Relaxed point defects in Y4Al4O11 (P1)

Each is one defect in a periodic cell, named by the atoms that it adds and removes. Nearby atoms may have rearranged, and its site needn't be the most stable one. Unless it was free, the lattice is the bulk crystal's, which may come from another functional.

One interstitial H atom (Al16HO44Y16, net moment 1 μB), relaxed in r2SCAN with the lattice free:
77
Lattice="-10.4246 0.0192 -0.0268 -5.171 5.3058 7.3465 5.1149 -5.307 -22.0784" pbc="T T T"
H -3.952 -3.508 -17.084
Al 0.058 -2.392 -16.556
Al -5.291 -2.342 -16.625
O -6.729 -1.244 -16.254
O -1.432 -1.253 -16.23
O -4.758 -2.298 -14.79
Y -7.724 -2.639 -14.715
Y -2.503 -2.605 -14.719
O 0.5 -2.259 -14.72
O -6.678 -1.243 -13.222
O -1.437 -1.237 -13.211
Al -5.172 -2.374 -12.909
Al 0.051 -2.368 -12.884
Al -7.772 0.304 -12.899
Al -2.562 0.265 -12.905
O -9.258 -0.821 -12.579
O -4.072 -0.844 -12.609
O -5.608 -2.465 -11.065
O -2.173 0.167 -11.054
Y -10.375 0.542 -11.124
Y -5.067 0.539 -11.055
O -0.378 -2.462 -11.045
Y -7.847 -2.082 -11.049
Y -2.626 -2.137 -11.033
O -7.346 0.271 -11.032
O -9.266 -0.752 -9.554
O -4.055 -0.844 -9.533
Al -7.671 0.249 -9.19
Al -2.542 0.269 -9.212
O -6.675 -1.283 -8.907
O -1.456 -1.268 -8.89
O -6.132 1.339 -8.894
O -11.452 1.392 -8.932
Y -10.42 0.029 -7.392
Y -5.165 0.007 -7.352
O -2.957 0.386 -7.372
O -8.2 0.453 -7.42
O -1.432 -1.262 -5.862
O -6.68 -1.239 -5.905
O -11.435 1.391 -5.865
O -6.215 1.4 -5.863
Al -7.741 0.3 -5.551
Al -2.53 0.244 -5.503
O -9.264 -0.808 -5.24
O -4.082 -0.815 -5.239
O -8.83 1.834 -5.217
O -3.603 1.821 -5.187
O -2.116 0.134 -3.675
O -7.315 0.21 -3.702
Y -10.306 0.549 -3.715
Y -5.066 0.541 -3.702
Al -2.499 0.236 -1.853
Al -7.73 0.297 -1.864
Al -10.325 2.924 -1.878
Al -5.11 2.938 -1.862
O -11.429 1.395 -1.567
O -6.201 1.392 -1.546
Y -10.367 0.045 -0.044
Y -5.179 0.017 -0.017
O -8.153 0.423 -0.023
O -2.956 0.369 -0.03
Y -12.873 2.656 -0.034
Y -7.669 2.683 -0.006
O -9.895 3.026 -0.037
O -4.664 3.042 -0.029
O -11.42 1.397 1.473
O -6.199 1.396 1.496
Al -5.113 2.93 1.82
Al -10.338 2.951 1.816
O -3.59 1.816 2.138
O -8.828 1.834 2.152
O -10.842 2.862 3.626
Y -13.049 3.226 3.642
O -5.49 2.814 3.673
Y -7.763 3.084 3.768
O -9.208 4.418 5.162
O -14.414 4.507 5.154

Mg in place of one Al atom (Al15MgO44Y16, charge +1), loosely relaxed in r2SCAN:
76
Lattice="10.3658 -0.0082 0.0011 5.1541 -5.3199 -7.3733 -5.1737 5.3062 -7.3775" pbc="T T T"
Al 2.637 0.272 -12.885
Al 7.792 0.256 -12.904
O 1.136 -0.846 -12.595
O 6.308 -0.85 -12.57
O 9.984 -2.472 -11.058
Y 2.565 -2.139 -11.058
Y -0.014 0.459 -11.143
Y 5.28 0.527 -11.076
O 4.796 -2.494 -11.049
Y 7.729 -2.142 -11.014
O 3.023 0.203 -11.008
O 8.178 0.167 -11.045
O 1.122 -0.751 -9.531
O 6.299 -0.831 -9.509
Al 5.245 -2.425 -9.204
Al 10.417 -2.402 -9.212
Al 2.73 0.116 -9.166
Al 7.846 0.193 -9.186
Al 5.184 2.947 -9.227
Mg -0.034 2.976 -9.213
O 4.129 -3.949 -8.888
O 9.326 -3.95 -8.905
O 3.736 -1.334 -8.867
O 8.887 -1.324 -8.9
O -1.044 1.297 -8.928
O 4.065 1.409 -8.929
O 3.702 4.014 -8.897
O -1.578 4.067 -8.863
Y 5.179 -5.307 -7.387
O 7.363 -4.896 -7.359
O 12.539 -4.949 -7.378
Y 7.889 -2.679 -7.357
O 5.671 -2.295 -7.366
O 10.837 -2.276 -7.377
Y -0.014 -0.001 -7.367
Y 5.204 -0.006 -7.357
O 2.191 0.449 -7.419
O 7.398 0.387 -7.376
Y -2.47 2.666 -7.351
O 5.656 3.013 -7.389
Y -0.004 5.279 -7.389
Y 2.689 -2.699 -7.341
Y 2.744 2.707 -7.262
O 0.554 3.017 -7.329
O 4.143 -3.966 -5.868
O 3.722 -1.271 -5.877
O -1.013 1.382 -5.859
O 9.346 -3.95 -5.837
O 8.894 -1.285 -5.825
O 4.165 1.374 -5.845
O -1.441 4.042 -5.84
O 3.761 4.05 -5.815
Al 5.232 -2.399 -5.537
Al 10.431 -2.391 -5.529
Al 2.65 0.262 -5.524
Al 7.834 0.294 -5.531
Al 0.076 2.926 -5.522
Al 5.259 2.92 -5.523
O 6.761 -3.485 -5.185
O 11.934 -3.485 -5.19
O 1.137 -0.832 -5.232
O 6.317 -0.821 -5.221
O 1.591 1.816 -5.172
O 6.76 1.827 -5.198
Y 7.795 -2.038 -3.767
O 4.825 -2.569 -3.747
O 9.987 -2.484 -3.689
O 3.056 0.156 -3.679
O 8.267 0.205 -3.694
Y 0.135 0.547 -3.705
Y 5.293 0.541 -3.678
Y 2.601 -2.122 -3.647
O 1.09 -0.824 -2.158
O 6.385 -0.83 -2.222
Al 2.623 0.279 -1.835
Al 7.845 0.254 -1.843

Mg in place of one Al atom (Al15MgO44Y16, atomic moments summing to 0.5 μB), loosely relaxed in r2SCAN:
76
Lattice="10.3658 -0.0082 0.0011 5.1541 -5.3199 -7.3733 -5.1737 5.3062 -7.3775" pbc="T T T"
Al 2.64 0.266 -12.89
Al 7.805 0.255 -12.901
O 1.123 -0.839 -12.586
O 6.309 -0.845 -12.559
O 4.775 -2.496 -11.056
O 9.969 -2.487 -11.062
Y 2.548 -2.133 -11.051
O 8.21 0.149 -11.054
Y 0.045 0.515 -11.105
Y 5.3 0.539 -11.068
Y 7.722 -2.144 -11.01
O 3.052 0.167 -11.032
O 1.121 -0.785 -9.535
O 6.296 -0.833 -9.522
Al 5.232 -2.409 -9.214
Al 10.415 -2.402 -9.217
Al 2.697 0.181 -9.194
Al 7.83 0.222 -9.2
Mg 0.019 2.941 -9.22
Al 5.232 2.916 -9.224
O 4.13 -3.94 -8.885
O 9.327 -3.949 -8.898
O 3.717 -1.31 -8.879
O 8.881 -1.324 -8.902
O -1.049 1.291 -8.903
O 4.119 1.375 -8.901
O 3.721 4.009 -8.895
O -1.554 4.065 -8.87
O 7.361 -4.892 -7.361
O 12.543 -4.937 -7.374
Y 2.682 -2.682 -7.352
Y 7.88 -2.67 -7.366
O 5.662 -2.285 -7.374
O 10.833 -2.278 -7.375
Y -0.013 -0.002 -7.377
Y 5.201 -0.003 -7.368
O 2.195 0.425 -7.405
O 7.396 0.372 -7.367
Y -2.462 2.648 -7.376
O 5.669 3.018 -7.377
Y 0.002 5.271 -7.393
Y 2.73 2.678 -7.316
O 0.545 3.03 -7.313
O 4.144 -3.961 -5.877
O 3.724 -1.262 -5.889
O -1.016 1.375 -5.856
O 4.165 1.371 -5.853
O 9.343 -3.95 -5.848
O 8.898 -1.285 -5.834
O -1.448 4.036 -5.849
O 3.746 4.036 -5.838
Al 5.223 -2.394 -5.541
Al 10.42 -2.392 -5.524
Al 2.648 0.264 -5.525
Al 7.832 0.28 -5.522
Al 0.073 2.929 -5.518
Al 5.252 2.921 -5.525
O 6.757 -3.484 -5.187
O 11.934 -3.485 -5.185
O 1.136 -0.835 -5.219
O 6.316 -0.83 -5.209
O 1.586 1.814 -5.171
O 6.757 1.821 -5.196
O 4.789 -2.541 -3.76
O 9.97 -2.489 -3.688
Y 7.755 -2.066 -3.702
O 3.062 0.161 -3.68
O 8.272 0.195 -3.687
Y 5.297 0.544 -3.678
Y 0.14 0.555 -3.698
Y 2.586 -2.116 -3.635
O 1.098 -0.808 -2.154
O 6.368 -0.784 -2.196
Al 2.633 0.28 -1.833
Al 7.85 0.263 -1.84
Y 0.017 0 -0.014

Mg in place of one Al atom (Al39MgO110Y40, charge -1), relaxed in r2SCAN:
190
Lattice="10.3751 5.2939 -7.3758 10.3946 5.3075 7.3749 5.1351 -10.6288 -7.3717" pbc="T T T"
O 14.495 -3.968 -13.258
O 17.107 -3.507 -12.583
O 13.379 -5.17 -11.051
Y 15.619 -4.779 -11.059
O 15.136 -2.532 -11.139
Y 12.947 -2.133 -11.006
Y 18.082 -2.124 -11.033
O 11.454 -6.161 -9.53
O 11.447 -0.816 -9.53
O 16.717 -0.776 -9.543
Al 10.382 -7.715 -9.21
Al 12.983 -5.1 -9.196
Al 10.409 -2.397 -9.214
Mg 15.608 -2.431 -9.21
Al 20.767 -2.412 -9.212
Al 12.984 0.259 -9.199
Al 18.205 0.257 -9.21
O 8.864 -6.607 -8.887
O 14.444 -4.032 -8.882
O 9.314 -3.94 -8.893
O 13.988 -1.259 -8.869
O 19.266 -1.297 -8.883
O 14.514 1.37 -8.897
Y 7.851 -7.978 -7.352
O 10.812 -7.603 -7.367
Y 10.33 -5.319 -7.371
Y 15.529 -5.312 -7.381
O 12.53 -4.958 -7.359
O 7.372 -4.921 -7.374
Y 7.868 -2.66 -7.359
Y 13.083 -2.686 -7.375
Y 18.234 -2.674 -7.355
O 10.85 -2.283 -7.372
O 21.201 -2.301 -7.366
Y 15.539 -0.051 -7.397
Y 10.356 -0.011 -7.375
Y 20.716 -0.024 -7.366
O 12.547 0.418 -7.36
O 17.761 0.386 -7.361
O 22.925 0.367 -7.376
Y 13.076 2.648 -7.357
O 10.854 3.019 -7.372
O 16.043 3.025 -7.369
O 16.053 -2.288 -7.277
O 8.883 -6.586 -5.855
O 9.332 -3.937 -5.856
O 8.904 -1.279 -5.858
O 14.539 1.355 -5.854
O 8.916 4.024 -5.858
O 14.106 4.024 -5.86
O 19.289 4.024 -5.852
O 14.511 -3.96 -5.836
O 14.074 -1.284 -5.842
O 19.265 -1.288 -5.845
O 9.346 1.363 -5.849
O 19.721 1.358 -5.841
Al 5.198 -7.7 -5.54
Al 10.382 -7.701 -5.516
Al 12.991 -5.058 -5.514
Al 7.813 -5.039 -5.517
Al 10.411 -2.389 -5.528
Al 15.596 -2.392 -5.499
Al 20.767 -2.401 -5.518
Al 23.374 0.246 -5.522
Al 7.828 0.259 -5.519
Al 13.011 0.264 -5.52
Al 18.194 0.257 -5.507
Al 10.424 2.917 -5.522
Al 15.607 2.911 -5.524
Al 20.797 2.914 -5.517
Al 13.032 5.565 -5.518
O 11.474 -6.163 -5.194
O 6.298 -6.141 -5.211
O 6.738 -3.489 -5.19
O 11.918 -3.502 -5.18
O 21.854 -0.856 -5.209
O 6.315 -0.846 -5.206
O 11.493 -0.842 -5.202
O 16.687 -0.843 -5.161
O 6.755 1.812 -5.187
O 11.94 1.819 -5.175
O 17.126 1.814 -5.179
O 22.313 1.809 -5.182
O 11.509 4.465 -5.21
O 16.697 4.459 -5.204
O 17.107 -3.516 -5.14
O 9.947 -7.807 -3.679
O 13.402 -5.152 -3.666
O 3.029 -5.125 -3.675
O 8.25 -5.117 -3.68
Y 5.274 -4.78 -3.67
Y 10.475 -4.771 -3.681
Y 15.642 -4.785 -3.681
O 4.797 -2.49 -3.681
O 9.981 -2.491 -3.682
O 15.152 -2.501 -3.671
O 20.343 -2.51 -3.677
Y 7.745 -2.136 -3.653
Y 12.924 -2.125 -3.663
O 8.242 0.164 -3.673
O 13.421 0.168 -3.669
O 18.623 0.168 -3.662
Y 5.3 0.532 -3.685
Y 10.481 0.532 -3.684
Y 15.658 0.534 -3.682
Y 20.86 0.538 -3.681
O 9.99 2.805 -3.685
O 15.176 2.81 -3.683
O 20.355 2.811 -3.682
Y 7.761 3.173 -3.658
O 13.457 5.45 -3.686
O 18.625 5.468 -3.67
Y 15.678 5.837 -3.68
Y 20.863 5.836 -3.693
Y 18.111 -2.128 -3.645
Y 12.94 3.183 -3.645
Y 18.128 3.171 -3.649
O 11.478 -6.152 -2.155
O 6.314 -0.831 -2.156
O 11.495 -0.838 -2.154
O 16.677 -0.837 -2.153
O 11.503 4.457 -2.16
O 16.695 4.465 -2.157
Al 13.014 5.607 -1.854
Al 12.997 -5.057 -1.83
Al 5.239 -2.394 -1.836
Al 10.416 -2.394 -1.837
Al 15.593 -2.397 -1.837
Al 2.656 0.256 -1.836
Al 7.836 0.255 -1.834
Al 13.013 0.26 -1.832
Al 18.201 0.255 -1.833
Al 10.426 2.905 -1.84
Al 15.607 2.915 -1.84
Al 18.215 5.561 -1.834
Al 20.819 8.209 -1.84
O 9.336 -3.934 -1.518
O 14.507 -3.944 -1.521
O 3.721 -1.284 -1.513
O 8.898 -1.292 -1.514
O 14.078 -1.288 -1.515
O 4.161 1.375 -1.524
O 9.349 1.355 -1.523
O 14.523 1.372 -1.523
O 8.893 3.974 -1.526
O 14.092 4.023 -1.518
O 19.272 4.009 -1.512
O 14.576 6.665 -1.525
O 19.723 6.674 -1.521
Y 7.88 -2.656 0.022
Y 13.063 -2.663 0.015
O 10.847 -2.279 0.006
O 16.031 -2.283 -0.002
Y 0.007 0 -0.003
Y 5.186 0.001 0.003
Y 10.368 -0.003 0.007
Y 15.551 0.001 0.006
O 2.221 0.387 -0.002
O 7.4 0.386 0.004
O 12.574 0.399 -0.002
Y 7.895 2.647 0.022
Y 13.077 2.663 0.014
O 10.857 3.027 0.004
O 16.044 3.021 0.002
Y 15.558 5.299 0.003
O 12.611 5.686 0.018
O 17.778 5.69 0.002
Y 18.281 7.951 0.014
O 14.094 -1.263 1.494
O 4.179 1.373 1.523
O 9.354 1.371 1.529
O 14.535 1.374 1.523
O 8.928 4.031 1.524
O 14.116 4.03 1.525
O 14.561 6.673 1.535
Al 7.837 0.266 1.861
Al 13.02 0.268 1.852
Al 10.432 2.929 1.853
Al 15.616 2.918 1.855
Al 13.041 5.57 1.869
O 11.505 -0.834 2.164
O 6.764 1.82 2.189
O 11.944 1.821 2.184
O 11.528 4.462 2.178
O 10.001 2.822 3.694
Y 7.769 3.182 3.722
Y 12.96 3.17 3.721
O 13.465 5.46 3.71
O 11.526 4.472 5.219
O 8.929 4.027 5.861

Hg in place of one Al atom (Al15HgO44Y16, charge -1), loosely relaxed in r2SCAN:
76
Lattice="10.3658 -0.0082 0.0011 5.1541 -5.3199 -7.3733 -5.1737 5.3062 -7.3775" pbc="T T T"
Al 2.717 0.266 -12.909
Al 7.82 0.273 -12.882
O 1.205 -0.884 -12.66
O 6.383 -0.83 -12.415
Y 0.12 0.441 -11.277
O 10.017 -2.47 -11.077
O 4.815 -2.49 -11.023
Y 2.589 -2.145 -11.038
Y 7.783 -2.122 -11.001
O 3.063 0.147 -11.039
O 8.307 0.185 -11.015
Y 5.288 0.539 -11.039
O 1.181 -0.885 -9.561
O 6.336 -0.828 -9.514
O 6.777 1.821 -9.518
Al 5.263 -2.392 -9.199
Al 10.455 -2.398 -9.228
Al 2.67 0.206 -9.187
Al 7.839 0.253 -9.2
Al 5.232 2.922 -9.233
Hg 0.231 1.994 -9.043
O 4.169 -3.925 -8.874
O 9.309 -3.9 -8.949
O 3.752 -1.296 -8.867
O 8.935 -1.262 -8.872
O 4.157 1.348 -8.881
O 3.717 4.017 -8.878
O -1.587 4.098 -8.857
O 7.37 -4.875 -7.369
O 5.724 -2.262 -7.384
O 10.851 -2.329 -7.361
Y 5.227 0.014 -7.364
O 7.476 0.41 -7.377
Y -2.421 2.705 -7.356
O 5.673 3.001 -7.385
O 12.575 -4.895 -7.344
Y 2.701 -2.657 -7.342
Y 7.942 -2.679 -7.341
O 2.228 0.36 -7.35
Y 2.769 2.648 -7.315
Y 10.374 -0.136 -7.246
O 0.684 3.192 -7.141
O 4.192 -3.959 -5.899
O 9.408 -3.983 -5.869
O 3.769 -1.253 -5.902
O 8.931 -1.294 -5.828
O -0.958 1.389 -5.836
O 4.193 1.369 -5.839
O -1.395 4.042 -5.831
O 3.79 4.056 -5.823
Al 5.276 -2.385 -5.589
Al 10.435 -2.436 -5.464
Al 2.673 0.248 -5.512
Al 7.877 0.289 -5.514
Al 5.286 2.899 -5.54
Al 0.126 2.971 -5.454
O 6.816 -3.49 -5.215
O 1.142 -0.849 -5.216
O 6.366 -0.806 -5.24
O 6.789 1.815 -5.195
O 11.977 -3.472 -5.132
O 1.627 1.81 -5.118
O 4.865 -2.471 -3.859
O 9.917 -2.526 -3.662
O 3.065 0.147 -3.68
O 8.307 0.209 -3.68
Y 5.3 0.517 -3.676
Y 0.16 0.555 -3.696
Y 2.765 -2.142 -3.58
Y 7.629 -2.051 -3.6
O 6.379 -0.651 -2.18
O 1.061 -0.793 -2.146
Al 2.616 0.294 -1.839
Al 7.874 0.311 -1.828
Y 5.206 -0.085 -0.168
Y 0.023 -0.02 -0.033

Hg in place of one Al atom (Al15HgO44Y16, charge +1), loosely relaxed in r2SCAN:
76
Lattice="10.3658 -0.0082 0.0011 5.1541 -5.3199 -7.3733 -5.1737 5.3062 -7.3775" pbc="T T T"
Al 2.719 0.283 -12.91
Al 7.827 0.272 -12.873
O 1.205 -0.897 -12.664
O 6.385 -0.824 -12.444
Y 0.128 0.404 -11.283
Y 2.7 -2.129 -11.176
O 10.031 -2.582 -11.039
O 4.887 -2.485 -11.038
Y 7.744 -2.132 -11.024
O 3.053 0.141 -11.044
O 8.309 0.181 -11.009
Y 5.294 0.532 -11.037
O 1.244 -1.099 -9.623
O 6.345 -0.837 -9.501
O 6.772 1.818 -9.507
Al 5.255 -2.392 -9.195
Al 10.261 -2.314 -9.232
Al 2.677 0.152 -9.194
Al 7.828 0.271 -9.203
Al 5.228 2.898 -9.219
Hg 0.233 1.978 -9.06
O 9.258 -3.85 -8.953
O 4.07 -3.868 -8.884
O 3.769 -1.303 -8.87
O 8.91 -1.209 -8.852
O 4.146 1.329 -8.884
O 3.687 3.951 -8.864
O -1.571 4.133 -8.877
O 10.889 -2.398 -7.458
O 5.68 -2.277 -7.366
Y 5.263 0.03 -7.39
O 2.22 0.294 -7.375
O 7.501 0.432 -7.376
Y -2.418 2.724 -7.381
O 5.661 2.977 -7.369
Y -5.136 5.277 -7.368
O 7.367 -4.873 -7.347
O 12.629 -4.85 -7.344
Y 7.89 -2.66 -7.312
Y 2.766 2.602 -7.291
Y 2.755 -2.588 -7.241
Y 10.353 -0.136 -7.219
O 0.675 3.237 -7.204
O 9.402 -3.977 -5.864
O 4.212 -3.936 -5.818
O 8.944 -1.307 -5.831
O 3.796 -1.227 -5.823
O 4.181 1.341 -5.837
O -0.955 1.409 -5.832
O -1.41 4.031 -5.79
O 3.8 4.042 -5.793
Al 5.305 -2.378 -5.555
Al 10.437 -2.456 -5.468
Al 2.631 0.233 -5.54
Al 7.89 0.306 -5.502
Al 5.29 2.867 -5.521
Al 0.149 2.98 -5.5
O 1.127 -0.874 -5.276
O 6.416 -0.814 -5.274
O 6.811 -3.49 -5.193
O 1.63 1.816 -5.196
O 6.793 1.799 -5.172
O 11.987 -3.465 -5.136
O 4.936 -2.293 -3.798
Y 5.118 0.335 -3.805
O 9.924 -2.532 -3.66
O 2.916 0.158 -3.679
O 8.362 0.209 -3.653
Y 0.203 0.542 -3.715
Y 7.673 -2.057 -3.637
Y 2.775 -2.171 -3.548
O 6.365 -0.241 -2.175
O 1.017 -0.789 -2.09
Al 8.011 0.188 -1.769
Al 2.583 0.3 -1.813
Y 5.22 -0.014 -0.167

Hg in place of one Al atom (Al15HgO44Y16, atomic moments summing to 0.5 μB), loosely relaxed in r2SCAN:
76
Lattice="10.3658 -0.0082 0.0011 5.1541 -5.3199 -7.3733 -5.1737 5.3062 -7.3775" pbc="T T T"
Al 2.578 0.24 -12.867
Al 7.796 0.187 -12.923
O 6.283 -0.898 -12.529
O 1.083 -0.849 -12.539
Y 2.513 -2.116 -11.071
O 8.17 0.089 -11.065
O 4.737 -2.565 -11.018
O 9.991 -2.548 -11.048
Y 7.762 -2.195 -11.017
O 3.015 0.257 -11.002
Y 5.323 0.488 -11.046
Y -0.024 0.563 -11.026
O 11.918 -3.599 -9.557
O 6.286 -0.904 -9.519
O 1.117 -0.826 -9.533
Hg 0.764 3.276 -9.505
Al 5.21 -2.453 -9.21
Al 10.4 -2.453 -9.203
Al 7.812 0.148 -9.194
Al 2.691 0.15 -9.165
Al 5.262 2.871 -9.147
O 4.148 -3.998 -8.88
O 9.334 -3.985 -8.89
O 8.863 -1.402 -8.92
O 3.693 -1.346 -8.898
O -1.088 1.193 -8.91
O 4.109 1.362 -8.902
O 3.781 3.988 -8.846
O -1.559 4.059 -8.847
O 12.47 -5.088 -7.416
Y 2.696 -2.768 -7.375
Y 7.856 -2.687 -7.376
O 5.649 -2.326 -7.397
O 10.86 -2.303 -7.392
Y 5.198 -0.02 -7.37
Y 10.337 -0.005 -7.385
O 2.159 0.46 -7.418
Y -2.3 2.559 -7.433
Y -5.112 5.248 -7.374
O 7.396 -4.904 -7.335
O 7.401 0.279 -7.348
Y 2.637 2.7 -7.289
O 5.755 2.971 -7.344
Y -0.119 5.189 -7.308
O 0.405 2.955 -7.173
O 4.1 -4.029 -5.974
O 3.698 -1.271 -5.998
O 9.306 -3.937 -5.766
O 8.92 -1.345 -5.838
O -1.041 1.291 -5.773
O 4.165 1.339 -5.839
O 3.738 3.975 -5.835
O -1.513 4.008 -5.749
Al 5.167 -2.424 -5.587
Al 10.498 -2.427 -5.575
Al 2.641 0.226 -5.542
Al 7.803 0.216 -5.497
Al 5.264 2.888 -5.532
Al 0.036 2.873 -5.426
O 6.683 -3.524 -5.214
O 11.951 -3.548 -5.245
O 1.142 -0.864 -5.234
O 6.278 -0.883 -5.223
O 6.751 1.756 -5.153
O 1.569 1.767 -5.123
O 4.555 -2.623 -3.909
Y 8.026 -2.309 -3.927
O 10.168 -2.518 -3.669
O 8.228 -0.008 -3.65
O 3.062 0.13 -3.69
Y 0.12 0.475 -3.684
Y 5.269 0.524 -3.729
Y 2.514 -2.148 -3.588
O 1.111 -0.829 -2.115
Al 7.913 0.207 -1.837
Al 2.645 0.251 -1.829

Ag in place of one Al atom (AgAl15O44Y16, charge -2), loosely relaxed in r2SCAN:
76
Lattice="10.3658 -0.0082 0.0011 5.1541 -5.3199 -7.3733 -5.1737 5.3062 -7.3775" pbc="T T T"
Al 2.59 0.235 -12.887
Al 7.805 0.202 -12.903
O 6.28 -0.896 -12.524
O 1.074 -0.842 -12.524
O 8.184 0.089 -11.059
O 3.062 0.193 -11.053
Y 5.319 0.519 -11.064
O 4.71 -2.56 -11.03
O 9.972 -2.575 -11.043
Y 7.763 -2.194 -11.025
Y 2.493 -2.096 -11.046
Y 0.032 0.642 -10.975
O 11.901 -3.56 -9.534
O 6.266 -0.897 -9.54
O 1.089 -0.842 -9.534
Ag 0.831 3.247 -9.471
Al 5.179 -2.44 -9.22
Al 10.383 -2.446 -9.202
Al 7.788 0.143 -9.196
Al 2.622 0.29 -9.221
Al 5.284 2.877 -9.158
O 4.111 -3.991 -8.884
O 9.314 -3.977 -8.867
O 8.836 -1.412 -8.919
O 3.663 -1.313 -8.907
O -1.137 1.183 -8.895
O 4.179 1.348 -8.91
O -1.606 4.059 -8.858
O 3.82 4.003 -8.83
O 12.497 -5.039 -7.362
Y 2.688 -2.755 -7.393
Y 7.85 -2.688 -7.359
O 5.629 -2.317 -7.403
O 10.86 -2.272 -7.386
Y 0.013 0.049 -7.412
Y 5.139 -0.029 -7.377
O 7.344 0.289 -7.358
O 2.206 0.428 -7.375
Y -2.308 2.559 -7.45
Y 2.611 2.689 -7.357
Y -0.078 5.14 -7.385
Y 5.203 5.243 -7.371
O 7.346 -4.894 -7.342
O 5.768 2.989 -7.34
O 0.394 2.927 -7.179
O 3.693 -1.278 -5.969
O 4.109 -4.003 -5.942
O 8.914 -1.328 -5.863
O 9.321 -3.949 -5.816
O -1.048 1.293 -5.802
O 4.163 1.345 -5.85
O -1.519 3.999 -5.796
O 3.73 3.976 -5.846
Al 5.17 -2.416 -5.576
Al 10.474 -2.411 -5.568
Al 2.643 0.242 -5.527
Al 7.798 0.224 -5.515
Al 5.256 2.88 -5.523
Al 0.023 2.88 -5.436
O 6.699 -3.514 -5.224
O 11.947 -3.527 -5.212
O 1.14 -0.854 -5.213
O 6.286 -0.882 -5.231
O 1.551 1.77 -5.113
O 6.75 1.762 -5.141
O 4.607 -2.553 -3.874
Y 7.947 -2.26 -3.865
O 10.113 -2.505 -3.68
O 8.246 0.038 -3.676
O 3.071 0.156 -3.684
Y 0.089 0.483 -3.679
Y 5.301 0.47 -3.673
Y 2.55 -2.12 -3.583
O 1.099 -0.804 -2.138
Al 7.809 0.139 -1.839
Al 2.623 0.263 -1.822

Ag in place of one Al atom (AgAl15O44Y16), loosely relaxed in r2SCAN:
76
Lattice="10.3658 -0.0082 0.0011 5.1541 -5.3199 -7.3733 -5.1737 5.3062 -7.3775" pbc="T T T"
Al 7.787 0.186 -12.919
Al 2.57 0.255 -12.862
O 6.275 -0.896 -12.531
O 1.075 -0.845 -12.545
Y 2.499 -2.127 -11.078
O 8.169 0.082 -11.071
Y -0.048 0.546 -11.052
Y 5.298 0.501 -11.051
O 4.728 -2.561 -11.013
O 9.989 -2.535 -11.05
Y 7.757 -2.206 -11.018
O 2.971 0.294 -10.972
O 11.908 -3.587 -9.545
O 6.28 -0.894 -9.52
O 1.113 -0.801 -9.528
Ag 0.621 3.389 -9.502
Al 5.211 -2.462 -9.206
Al 10.394 -2.447 -9.2
Al 7.817 0.155 -9.203
Al 5.267 2.877 -9.156
Al 2.717 0.105 -9.142
O 4.129 -4.006 -8.88
O 9.325 -3.968 -8.882
O 3.7 -1.36 -8.885
O 8.861 -1.391 -8.914
O -1.057 1.205 -8.943
O 4.084 1.373 -8.911
O -1.53 4.092 -8.853
O 3.813 4.001 -8.846
O 12.474 -5.086 -7.393
Y 13.056 -2.796 -7.373
Y 7.859 -2.689 -7.363
O 5.649 -2.325 -7.394
O 10.855 -2.296 -7.385
Y 5.209 -0.011 -7.364
Y 10.324 -0.006 -7.381
O 7.415 0.304 -7.362
O 2.136 0.501 -7.446
Y -2.277 2.58 -7.445
O 5.77 2.969 -7.354
Y -5.119 5.253 -7.384
O 7.388 -4.902 -7.334
Y 2.585 2.756 -7.337
Y -0.11 5.193 -7.308
O 0.372 2.947 -7.18
O 4.102 -4.03 -5.957
O 3.683 -1.271 -5.991
O 9.309 -3.945 -5.765
O 8.906 -1.338 -5.831
O -1.05 1.301 -5.775
O 4.162 1.34 -5.847
O 3.729 3.974 -5.849
O -1.523 4.019 -5.73
Al 5.17 -2.419 -5.584
Al 10.48 -2.42 -5.56
Al 2.635 0.25 -5.549
Al 7.802 0.228 -5.507
Al 5.253 2.888 -5.547
Al 0.03 2.873 -5.424
O 6.687 -3.51 -5.204
O 11.944 -3.541 -5.232
O 1.137 -0.852 -5.237
O 6.271 -0.865 -5.246
O 6.742 1.761 -5.158
O 1.559 1.772 -5.122
O 4.592 -2.632 -3.891
Y 7.969 -2.256 -3.872
O 10.137 -2.504 -3.668
O 8.223 0.02 -3.663
O 3.07 0.145 -3.695
Y 0.105 0.472 -3.676
Y 5.28 0.525 -3.731
Y 2.536 -2.132 -3.613
O 1.134 -0.837 -2.126
Al 7.864 0.164 -1.839
Al 2.646 0.266 -1.833
